Relaxed surfaces of Ti3Pd17Mg2Au6 (P-1)

Miller indices refer to the conventional cell with roughly a = 9.7 Å, b = 5.6 Å, c = 16.3 Å, alpha = 90.0°, beta = 101.4°, gamma = 90.0°. A slab's termination, or an adsorbate's site, needn't be the most stable one. Unless it was free, the lattice is the bulk crystal's, which may come from another functional.

A (001) slab (12 Au, 4 Mg, 34 Pd and 6 Ti atoms), relaxed in RPBE:
56
Lattice="5.6931 0 0 -0.0014 9.8512 0 0 0 28.5723" pbc="T T F"
Au 1.435 2.427 7.374
Au 4.286 2.427 7.371
Au 0.01 4.936 7.373
Au 2.867 4.935 7.359
Au 1.428 7.4 7.385
Pd 4.295 7.384 7.448
Au 2.88 9.822 7.384
Pd 0.017 9.829 7.468
Mg 5.68 6.583 9.743
Pd 0.001 1.642 9.801
Mg 2.851 1.63 9.765
Pd 1.416 4.096 9.796
Pd 4.281 4.099 9.796
Pd 2.851 6.587 9.801
Pd 1.424 9.029 9.807
Pd 4.264 9.02 9.808
Ti 0.002 3.284 11.939
Ti 2.849 8.204 11.944
Pd 1.405 0.809 12.065
Pd 4.292 0.811 12.068
Pd 2.846 3.308 12.057
Pd 1.437 5.735 12.055
Pd 4.244 5.735 12.063
Pd -0.001 8.234 12.07
Ti 0 0 14.286
Pd 2.847 0 14.286
Pd 1.422 2.465 14.282
Pd 4.266 2.47 14.286
Pd -0.001 4.926 14.286
Ti 2.846 4.926 14.286
Pd 1.426 7.381 14.286
Pd 4.27 7.386 14.29
Pd 0 1.617 16.502
Pd 1.448 4.116 16.509
Pd 4.255 4.116 16.517
Pd 2.846 6.543 16.516
Pd 1.4 9.04 16.504
Pd 4.287 9.043 16.508
Ti 2.843 1.647 16.629
Ti 5.689 6.568 16.633
Pd 1.428 0.831 18.765
Pd 4.268 0.822 18.765
Mg 0.011 3.268 18.829
Pd 2.841 3.264 18.771
Pd 1.411 5.752 18.776
Pd 4.276 5.755 18.777
Mg 2.841 8.221 18.807
Pd 5.691 8.209 18.771
Pd 5.675 0.022 21.104
Pd 1.397 2.467 21.124
Au 2.812 0.029 21.188
Au 4.264 2.451 21.188
Au 2.824 4.916 21.214
Au 5.681 4.915 21.199
Au 1.406 7.424 21.201
Au 4.257 7.424 21.198

A (001) slab with H added as an adsorbate (24 Au, 1 H, 8 Mg, 68 Pd and 12 Ti atoms), relaxed in RPBE with the first 64 atoms held:
113
Lattice="5.6917 9.8512 0 -5.6945 9.8512 0 0 0 28.5723" pbc="T T F"
Au -2.826 4.935 6.109
Au 0.01 4.936 6.123
Au -4.265 7.4 6.135
Au 1.428 7.4 6.135
Au -2.813 9.822 6.134
Au 2.88 9.822 6.134
Au -4.26 12.278 6.124
Au -1.408 12.279 6.121
Au 1.434 12.278 6.124
Au 4.285 12.279 6.121
Au -2.827 14.787 6.109
Au 0.009 14.788 6.123
Pd -1.398 7.384 6.198
Pd -5.676 9.829 6.218
Pd 0.017 9.829 6.218
Pd -1.4 17.236 6.198
Pd -1.412 4.099 8.546
Pd 1.416 4.096 8.546
Mg -0.013 6.583 8.493
Mg -2.843 11.481 8.515
Mg 2.85 11.481 8.515
Pd 1.415 13.947 8.546
Pd -1.413 13.951 8.546
Mg -0.014 16.434 8.493
Pd 0.001 1.642 8.551
Pd -2.842 6.587 8.551
Pd 2.851 6.587 8.551
Pd -4.269 9.029 8.557
Pd -1.429 9.02 8.558
Pd 1.424 9.029 8.557
Pd 4.264 9.02 8.558
Pd 0 11.493 8.551
Ti 0.002 3.284 10.689
Ti -2.844 8.204 10.694
Ti 2.849 8.204 10.694
Ti 0.001 13.135 10.689
Pd -1.449 5.735 10.813
Pd 1.437 5.735 10.805
Pd -0.001 8.234 10.82
Pd -4.29 10.66 10.815
Pd -1.403 10.662 10.818
Pd 1.403 10.66 10.815
Pd 4.291 10.662 10.818
Pd -2.848 13.159 10.807
Pd 2.845 13.159 10.807
Pd -1.451 15.587 10.813
Pd 1.435 15.586 10.805
Pd -0.002 18.086 10.82
Ti 0 0 13.036
Pd -1.427 2.47 13.036
Pd 1.422 2.465 13.032
Ti -2.847 4.926 13.036
Pd -0.001 4.926 13.036
Ti 2.846 4.926 13.036
Pd -4.268 7.381 13.036
Pd -1.423 7.386 13.04
Pd 1.426 7.381 13.036
Pd -2.848 9.851 13.036
Ti -0.001 9.851 13.036
Pd 2.845 9.851 13.036
Pd -1.428 12.321 13.036
Pd 1.42 12.316 13.032
Pd -0.002 14.777 13.036
Pd -1.424 17.237 13.04
Pd -0.003 11.469 15.25
Pd -0.001 1.62 15.254
Pd -1.44 4.117 15.265
Pd 1.446 4.116 15.259
Pd -2.848 6.546 15.263
Pd 2.842 6.544 15.263
Pd -4.296 9.042 15.26
Pd -1.407 9.045 15.255
Pd 1.399 9.042 15.251
Pd 4.291 9.039 15.259
Pd -1.438 13.972 15.26
Pd 1.447 13.969 15.257
Ti -0.004 6.568 15.391
Ti -2.854 11.499 15.388
Ti 2.843 11.5 15.391
Ti -0.005 16.408 15.38
Pd -1.419 5.758 17.521
Pd 1.41 5.753 17.522
Pd -0.004 8.212 17.514
Pd -4.269 10.696 17.519
Pd -1.43 10.677 17.51
Pd 1.425 10.687 17.508
Pd 4.26 10.684 17.512
Pd -2.85 13.125 17.516
Pd 2.842 13.122 17.524
Pd -1.416 15.614 17.517
Pd 1.405 15.611 17.517
Pd -0.006 18.076 17.523
Mg 0.009 3.278 17.584
Mg -2.852 8.226 17.561
Mg 2.836 8.225 17.557
Mg 0.012 13.122 17.575
Pd -0.024 9.876 19.844
Pd 1.413 2.477 19.903
Au -0.013 4.928 19.94
Au 2.827 4.92 19.946
Au -1.437 7.424 19.939
Au 1.4 7.423 19.943
Au 4.251 7.412 19.934
Pd 5.67 9.837 19.888
Au -2.87 9.873 19.928
Au 2.792 9.872 19.921
Au -1.427 12.304 19.919
Pd 1.396 12.317 19.861
Au -0.013 14.762 19.936
Au 1.405 17.26 19.939
Au 4.222 12.318 19.959
Au 2.82 14.771 19.953
H 0.109 1.561 20.679

A (001) slab with H added as an adsorbate (24 Au, 1 H, 8 Mg, 68 Pd and 12 Ti atoms), relaxed in RPBE with the first 64 atoms held:
113
Lattice="5.6917 9.8512 0 -5.6945 9.8512 0 0 0 28.5723" pbc="T T F"
Au -2.826 4.935 6.109
Au 0.01 4.936 6.123
Au -4.265 7.4 6.135
Au 1.428 7.4 6.135
Au -2.813 9.822 6.134
Au 2.88 9.822 6.134
Au -4.26 12.278 6.124
Au -1.408 12.279 6.121
Au 1.434 12.278 6.124
Au 4.285 12.279 6.121
Au -2.827 14.787 6.109
Au 0.009 14.788 6.123
Pd -1.398 7.384 6.198
Pd -5.676 9.829 6.218
Pd 0.017 9.829 6.218
Pd -1.4 17.236 6.198
Pd -1.412 4.099 8.546
Pd 1.416 4.096 8.546
Mg -0.013 6.583 8.493
Mg -2.843 11.481 8.515
Mg 2.85 11.481 8.515
Pd 1.415 13.947 8.546
Pd -1.413 13.951 8.546
Mg -0.014 16.434 8.493
Pd 0.001 1.642 8.551
Pd -2.842 6.587 8.551
Pd 2.851 6.587 8.551
Pd -4.269 9.029 8.557
Pd -1.429 9.02 8.558
Pd 1.424 9.029 8.557
Pd 4.264 9.02 8.558
Pd 0 11.493 8.551
Ti 0.002 3.284 10.689
Ti -2.844 8.204 10.694
Ti 2.849 8.204 10.694
Ti 0.001 13.135 10.689
Pd -1.449 5.735 10.813
Pd 1.437 5.735 10.805
Pd -0.001 8.234 10.82
Pd -4.29 10.66 10.815
Pd -1.403 10.662 10.818
Pd 1.403 10.66 10.815
Pd 4.291 10.662 10.818
Pd -2.848 13.159 10.807
Pd 2.845 13.159 10.807
Pd -1.451 15.587 10.813
Pd 1.435 15.586 10.805
Pd -0.002 18.086 10.82
Ti 0 0 13.036
Pd -1.427 2.47 13.036
Pd 1.422 2.465 13.032
Ti -2.847 4.926 13.036
Pd -0.001 4.926 13.036
Ti 2.846 4.926 13.036
Pd -4.268 7.381 13.036
Pd -1.423 7.386 13.04
Pd 1.426 7.381 13.036
Pd -2.848 9.851 13.036
Ti -0.001 9.851 13.036
Pd 2.845 9.851 13.036
Pd -1.428 12.321 13.036
Pd 1.42 12.316 13.032
Pd -0.002 14.777 13.036
Pd -1.424 17.237 13.04
Pd -0.003 1.619 15.255
Pd -1.44 4.118 15.261
Pd 1.447 4.115 15.259
Pd -2.848 6.547 15.263
Pd 2.844 6.544 15.264
Pd -4.294 9.044 15.261
Pd -1.408 9.046 15.256
Pd 1.398 9.042 15.25
Pd 4.288 9.044 15.257
Pd -0.002 11.47 15.251
Pd -1.44 13.971 15.263
Pd 1.446 13.97 15.257
Ti -0.002 6.567 15.388
Ti -2.853 11.499 15.393
Ti 2.838 11.5 15.385
Ti -0.005 16.412 15.383
Pd -1.418 5.756 17.516
Pd 1.41 5.752 17.522
Pd -0.003 8.211 17.512
Pd -4.264 10.692 17.523
Pd -1.426 10.673 17.516
Pd 1.426 10.685 17.508
Pd 4.264 10.678 17.512
Pd -2.851 13.123 17.52
Pd 2.84 13.117 17.513
Pd -1.416 15.61 17.52
Pd 1.41 15.608 17.519
Pd -0.002 18.064 17.515
Mg 0.008 3.271 17.576
Mg -2.851 8.228 17.56
Mg 2.839 8.225 17.555
Mg 0.014 13.121 17.578
Pd -0.021 9.877 19.844
Pd 1.415 2.496 19.924
Au -0.012 4.928 19.931
Au 2.829 4.927 19.948
Au -1.435 7.429 19.931
Au 1.402 7.43 19.94
Au 4.249 7.418 19.93
Au 2.802 9.882 19.922
Pd 5.654 9.856 19.882
Au -1.41 12.316 19.927
Pd 1.405 12.321 19.862
Au 4.255 12.312 19.923
Au -0.007 14.769 19.939
Au 1.404 17.263 19.935
Au -2.84 9.877 19.977
Au 2.829 14.774 19.954
H -4.5 10.763 20.683

A (001) slab with OH added as an adsorbate (24 Au, 1 H, 8 Mg, 1 O, 68 Pd and 12 Ti atoms), relaxed in RPBE with the first 64 atoms held:
114
Lattice="5.6917 9.8512 0 -5.6945 9.8512 0 0 0 28.5723" pbc="T T F"
Au -2.826 4.935 6.109
Au 0.01 4.936 6.123
Au -4.265 7.4 6.135
Au 1.428 7.4 6.135
Au -2.813 9.822 6.134
Au 2.88 9.822 6.134
Au -4.26 12.278 6.124
Au -1.408 12.279 6.121
Au 1.434 12.278 6.124
Au 4.285 12.279 6.121
Au -2.827 14.787 6.109
Au 0.009 14.788 6.123
Pd -1.398 7.384 6.198
Pd -5.676 9.829 6.218
Pd 0.017 9.829 6.218
Pd -1.4 17.236 6.198
Pd -1.412 4.099 8.546
Pd 1.416 4.096 8.546
Mg -0.013 6.583 8.493
Mg -2.843 11.481 8.515
Mg 2.85 11.481 8.515
Pd 1.415 13.947 8.546
Pd -1.413 13.951 8.546
Mg -0.014 16.434 8.493
Pd 0.001 1.642 8.551
Pd -2.842 6.587 8.551
Pd 2.851 6.587 8.551
Pd -4.269 9.029 8.557
Pd -1.429 9.02 8.558
Pd 1.424 9.029 8.557
Pd 4.264 9.02 8.558
Pd 0 11.493 8.551
Ti 0.002 3.284 10.689
Ti -2.844 8.204 10.694
Ti 2.849 8.204 10.694
Ti 0.001 13.135 10.689
Pd -1.449 5.735 10.813
Pd 1.437 5.735 10.805
Pd -0.001 8.234 10.82
Pd -4.29 10.66 10.815
Pd -1.403 10.662 10.818
Pd 1.403 10.66 10.815
Pd 4.291 10.662 10.818
Pd -2.848 13.159 10.807
Pd 2.845 13.159 10.807
Pd -1.451 15.587 10.813
Pd 1.435 15.586 10.805
Pd -0.002 18.086 10.82
Ti 0 0 13.036
Pd -1.427 2.47 13.036
Pd 1.422 2.465 13.032
Ti -2.847 4.926 13.036
Pd -0.001 4.926 13.036
Ti 2.846 4.926 13.036
Pd -4.268 7.381 13.036
Pd -1.423 7.386 13.04
Pd 1.426 7.381 13.036
Pd -2.848 9.851 13.036
Ti -0.001 9.851 13.036
Pd 2.845 9.851 13.036
Pd -1.428 12.321 13.036
Pd 1.42 12.316 13.032
Pd -0.002 14.777 13.036
Pd -1.424 17.237 13.04
Pd 0.005 1.616 15.249
Pd -0.005 11.466 15.25
Pd -1.444 4.106 15.273
Pd 1.444 4.123 15.252
Pd -2.847 6.54 15.26
Pd 2.852 6.543 15.26
Pd -4.292 9.039 15.254
Pd -1.398 9.029 15.266
Pd 1.389 9.025 15.267
Pd 4.287 9.046 15.255
Pd -1.438 13.968 15.26
Pd 1.449 13.963 15.262
Ti -0.008 6.557 15.379
Ti -2.846 11.496 15.388
Ti 2.838 11.505 15.399
Ti -0.003 16.42 15.393
Pd -1.41 5.774 17.516
Pd 1.404 5.772 17.507
Mg 2.846 8.22 17.549
Pd -4.261 10.684 17.509
Pd -1.424 10.685 17.517
Pd 1.43 10.712 17.517
Pd 4.274 10.687 17.503
Pd -2.867 13.123 17.495
Pd -1.417 15.603 17.52
Pd 1.412 15.613 17.522
Pd -0.001 18.063 17.515
Mg 0.005 3.277 17.575
Mg -2.847 8.226 17.56
Pd 0.003 8.258 17.579
Mg 0.02 13.13 17.576
Pd 2.808 13.13 17.562
Pd -5.683 9.866 19.843
Au -1.411 2.446 19.922
Pd 1.394 2.466 19.861
Au -0.011 4.911 19.938
Au -1.43 7.414 19.941
Au 1.425 7.397 19.939
Au 2.886 9.84 19.864
Au -2.874 9.88 19.923
Au -1.478 12.339 19.853
Pd 1.415 12.294 19.936
Au 0.002 14.761 19.936
Au -1.408 17.251 19.947
Au 2.821 4.928 19.952
Au -4.27 7.419 19.952
Pd 0.012 9.842 19.973
Au 2.832 14.767 19.963
O 0.695 11.112 21.643
H -0.092 11.518 22.048

A (001) slab with OH added as an adsorbate (24 Au, 1 H, 8 Mg, 1 O, 68 Pd and 12 Ti atoms), relaxed in RPBE with the first 64 atoms held:
114
Lattice="5.6917 9.8512 0 -5.6945 9.8512 0 0 0 28.5723" pbc="T T F"
Au -2.826 4.935 6.109
Au 0.01 4.936 6.123
Au -4.265 7.4 6.135
Au 1.428 7.4 6.135
Au -2.813 9.822 6.134
Au 2.88 9.822 6.134
Au -4.26 12.278 6.124
Au -1.408 12.279 6.121
Au 1.434 12.278 6.124
Au 4.285 12.279 6.121
Au -2.827 14.787 6.109
Au 0.009 14.788 6.123
Pd -1.398 7.384 6.198
Pd -5.676 9.829 6.218
Pd 0.017 9.829 6.218
Pd -1.4 17.236 6.198
Pd -1.412 4.099 8.546
Pd 1.416 4.096 8.546
Mg -0.013 6.583 8.493
Mg -2.843 11.481 8.515
Mg 2.85 11.481 8.515
Pd 1.415 13.947 8.546
Pd -1.413 13.951 8.546
Mg -0.014 16.434 8.493
Pd 0.001 1.642 8.551
Pd -2.842 6.587 8.551
Pd 2.851 6.587 8.551
Pd -4.269 9.029 8.557
Pd -1.429 9.02 8.558
Pd 1.424 9.029 8.557
Pd 4.264 9.02 8.558
Pd 0 11.493 8.551
Ti 0.002 3.284 10.689
Ti -2.844 8.204 10.694
Ti 2.849 8.204 10.694
Ti 0.001 13.135 10.689
Pd -1.449 5.735 10.813
Pd 1.437 5.735 10.805
Pd -0.001 8.234 10.82
Pd -4.29 10.66 10.815
Pd -1.403 10.662 10.818
Pd 1.403 10.66 10.815
Pd 4.291 10.662 10.818
Pd -2.848 13.159 10.807
Pd 2.845 13.159 10.807
Pd -1.451 15.587 10.813
Pd 1.435 15.586 10.805
Pd -0.002 18.086 10.82
Ti 0 0 13.036
Pd -1.427 2.47 13.036
Pd 1.422 2.465 13.032
Ti -2.847 4.926 13.036
Pd -0.001 4.926 13.036
Ti 2.846 4.926 13.036
Pd -4.268 7.381 13.036
Pd -1.423 7.386 13.04
Pd 1.426 7.381 13.036
Pd -2.848 9.851 13.036
Ti -0.001 9.851 13.036
Pd 2.845 9.851 13.036
Pd -1.428 12.321 13.036
Pd 1.42 12.316 13.032
Pd -0.002 14.777 13.036
Pd -1.424 17.237 13.04
Pd -0.006 1.623 15.249
Pd -4.3 9.043 15.249
Pd -1.442 4.118 15.268
Pd 1.446 4.113 15.266
Pd -2.854 6.546 15.259
Pd 2.846 6.544 15.259
Pd -1.411 9.049 15.256
Pd 1.398 9.046 15.252
Pd 4.286 9.044 15.251
Pd -0.006 11.471 15.251
Pd -1.445 13.961 15.27
Pd 1.449 13.959 15.268
Ti -0.008 6.582 15.394
Ti -2.857 11.515 15.4
Ti 2.84 11.516 15.401
Ti -0.01 16.422 15.399
Pd -1.427 5.775 17.512
Pd 1.408 5.774 17.511
Pd -0.008 8.229 17.515
Pd -4.271 10.714 17.508
Pd -1.435 10.69 17.512
Pd 1.422 10.699 17.509
Pd 4.255 10.698 17.507
Pd -1.424 15.615 17.52
Pd 1.401 15.614 17.517
Pd -0.008 18.08 17.512
Mg 0.001 3.275 17.611
Mg -2.862 8.239 17.557
Mg 2.84 8.236 17.554
Pd -2.889 13.127 17.562
Mg 0.005 13.132 17.583
Pd 2.859 13.126 17.557
Pd -0.029 9.909 19.848
Pd 5.671 9.852 19.82
Pd 1.385 2.502 19.945
Au -0.021 4.992 19.892
Au -4.296 7.44 19.941
Au 4.247 7.444 19.935
Au -1.447 7.468 19.939
Au 1.401 7.469 19.943
Au -2.883 9.909 19.922
Au 2.797 9.91 19.916
Au -1.441 12.335 19.926
Pd 1.38 12.349 19.869
Au 2.818 4.963 19.96
Au 4.222 12.344 19.985
Au -0.024 14.791 19.95
Au 2.809 14.816 19.957
O 0.142 2.441 21.742
H 0.159 1.526 22.077

A (001) slab with OH added as an adsorbate (24 Au, 1 H, 8 Mg, 1 O, 68 Pd and 12 Ti atoms), relaxed in RPBE with the first 64 atoms held:
114
Lattice="5.6917 9.8512 0 -5.6945 9.8512 0 0 0 28.5723" pbc="T T F"
Au -2.826 4.935 6.109
Au 0.01 4.936 6.123
Au -4.265 7.4 6.135
Au 1.428 7.4 6.135
Au -2.813 9.822 6.134
Au 2.88 9.822 6.134
Au -4.26 12.278 6.124
Au -1.408 12.279 6.121
Au 1.434 12.278 6.124
Au 4.285 12.279 6.121
Au -2.827 14.787 6.109
Au 0.009 14.788 6.123
Pd -1.398 7.384 6.198
Pd -5.676 9.829 6.218
Pd 0.017 9.829 6.218
Pd -1.4 17.236 6.198
Pd -1.412 4.099 8.546
Pd 1.416 4.096 8.546
Mg -0.013 6.583 8.493
Mg -2.843 11.481 8.515
Mg 2.85 11.481 8.515
Pd 1.415 13.947 8.546
Pd -1.413 13.951 8.546
Mg -0.014 16.434 8.493
Pd 0.001 1.642 8.551
Pd -2.842 6.587 8.551
Pd 2.851 6.587 8.551
Pd -4.269 9.029 8.557
Pd -1.429 9.02 8.558
Pd 1.424 9.029 8.557
Pd 4.264 9.02 8.558
Pd 0 11.493 8.551
Ti 0.002 3.284 10.689
Ti -2.844 8.204 10.694
Ti 2.849 8.204 10.694
Ti 0.001 13.135 10.689
Pd -1.449 5.735 10.813
Pd 1.437 5.735 10.805
Pd -0.001 8.234 10.82
Pd -4.29 10.66 10.815
Pd -1.403 10.662 10.818
Pd 1.403 10.66 10.815
Pd 4.291 10.662 10.818
Pd -2.848 13.159 10.807
Pd 2.845 13.159 10.807
Pd -1.451 15.587 10.813
Pd 1.435 15.586 10.805
Pd -0.002 18.086 10.82
Ti 0 0 13.036
Pd -1.427 2.47 13.036
Pd 1.422 2.465 13.032
Ti -2.847 4.926 13.036
Pd -0.001 4.926 13.036
Ti 2.846 4.926 13.036
Pd -4.268 7.381 13.036
Pd -1.423 7.386 13.04
Pd 1.426 7.381 13.036
Pd -2.848 9.851 13.036
Ti -0.001 9.851 13.036
Pd 2.845 9.851 13.036
Pd -1.428 12.321 13.036
Pd 1.42 12.316 13.032
Pd -0.002 14.777 13.036
Pd -1.424 17.237 13.04
Pd 0.005 1.621 15.261
Pd -1.438 4.118 15.27
Pd 1.444 4.119 15.258
Pd -2.835 6.547 15.276
Pd 2.843 6.545 15.259
Pd -4.288 9.048 15.259
Pd -1.408 9.047 15.257
Pd 1.398 9.041 15.253
Pd 4.291 9.04 15.252
Pd -0.005 11.471 15.253
Pd -1.442 13.97 15.257
Pd 1.443 13.975 15.252
Ti -0.012 6.561 15.41
Ti -2.861 11.499 15.407
Ti 2.834 11.498 15.394
Ti -0.009 16.421 15.407
Pd 1.401 5.75 17.526
Pd -0.011 8.207 17.517
Pd -1.437 10.669 17.518
Pd 1.414 10.678 17.514
Pd 4.253 10.668 17.503
Pd -2.869 13.109 17.518
Pd 2.824 13.117 17.507
Pd -1.418 15.608 17.513
Pd 1.41 15.607 17.523
Pd -0.001 18.071 17.522
Mg 0.017 3.282 17.615
Pd -1.405 5.736 17.564
Mg -2.858 8.224 17.565
Mg 2.837 8.217 17.556
Pd -4.288 10.713 17.56
Mg -0.002 13.121 17.577
Au 2.852 4.943 19.912
Au -1.451 7.423 19.946
Au 1.39 7.419 19.934
Au 4.251 7.427 19.937
Au -2.896 9.878 19.936
Pd -0.038 9.87 19.854
Au 2.783 9.864 19.934
Pd 5.648 9.86 19.872
Au -1.449 12.299 19.919
Pd 1.369 12.311 19.867
Au 4.204 12.281 19.878
Au -0.017 14.765 19.941
Pd 1.362 2.469 19.966
Au -0.042 4.92 20.013
Au 2.794 14.764 19.965
Au 1.392 17.275 19.952
O 0.833 3.534 21.797
H 0.075 3.082 22.21
